Crystal record: IrAg7 (Fm-3m)

IrAg7 was modelled from IrPd7 (Fm-3m; itself a constructed crystal) by replacing Pd by Ag.

Method
PBEsol: plane-wave DFT (VASP), gave the structure
HSE06: hybrid DFT (VASP), relaxed for itself
SevenNet-l3i5: machine-learned potential, relaxed for itself
r2SCAN: meta-GGA DFT (VASP), relaxed for itself

Computing times, on virtual CPUs of a shared Intel Xeon server
Method | k-points | One run
PBEsol (VASP) | 8×8×8 | 69 s on 1 CPU
r2SCAN (VASP) | 8×8×8 | 3.5 min on 2 CPUs
mBEEF (VASP) | 8×8×8 | 3.7 min on 2 CPUs
HSE06 (VASP) | 6×6×6 | 16 min on 16 CPUs
RPA@r2SCAN (VASP) | n/a | 2.6 h on 16 CPUs
SevenNet-l3i5 | n/a | under 1 s on 1 CPU
One run is the wall time to compute the 8-atom cell from scratch, at fixed geometry with those k-points, plus any analysis of its bands, orbitals and charges, which differs between methods. HSE06 (VASP) takes its exact exchange from every second k-point along each axis. The RPA's time for a cell covers about twenty starts of its program, on the primitive cell and several k-meshes, which count as one run.

HSE06 tends to make a metal's bands too wide and its moments too large, so a GGA is often nearer to measurement. The density of states is a broadened average over interpolated bands, and can be 20% or more from the value at the Fermi level itself.

Structure
The crystal is cubic, Fm-3m (No. 225), with a = 8.031 Å. Its sites are Ag 4a (0, 0, 0), 24d (0, 1/4, 1/4); Ir 4b (0, 0, 1/2).

Properties
Property | PBEsol | HSE06 | SevenNet-l3i5 | r2SCAN
Formation energy (eV/atom) | 0.169 | 0.188 | 0.206 | 0.162
Volume per atom (Å³) | 16.19 | 17.03 | 17.69 | 16.77
Bulk modulus (GPa) | 142 | n/a | 113 | 127
Density of states at E_F (states/eV per atom) | 0.41 | 0.32 | n/a | 0.36
Shear modulus (GPa) | 39 | n/a | 31 | 35
Debye temperature from elasticity (K) | 238 | n/a | 215 | 228
Highest phonon at Γ (cm⁻¹) | 194 | n/a | 157 | n/a

It has no band gap in PBEsol, and the states at the Fermi level are mainly Ir d and Ag d. It has none in HSE06 either. The tight-binding model GFN1-xTB has no result, as it failed a test of convergence.

Stability
At 0 K, PBEsol finds no imaginary vibration at the zone centre. In PBEsol it is unstable against its elements. The RPA's numerical error is about 5 meV per atom in a crystal with a clear gap and 15 in one without, or at times three times that, so it doesn't resolve smaller differences. In RPA@r2SCAN (VASP), at the PBEsol geometry and so with some strain energy, this crystal's formation energy from the elements is 0.163 eV/atom.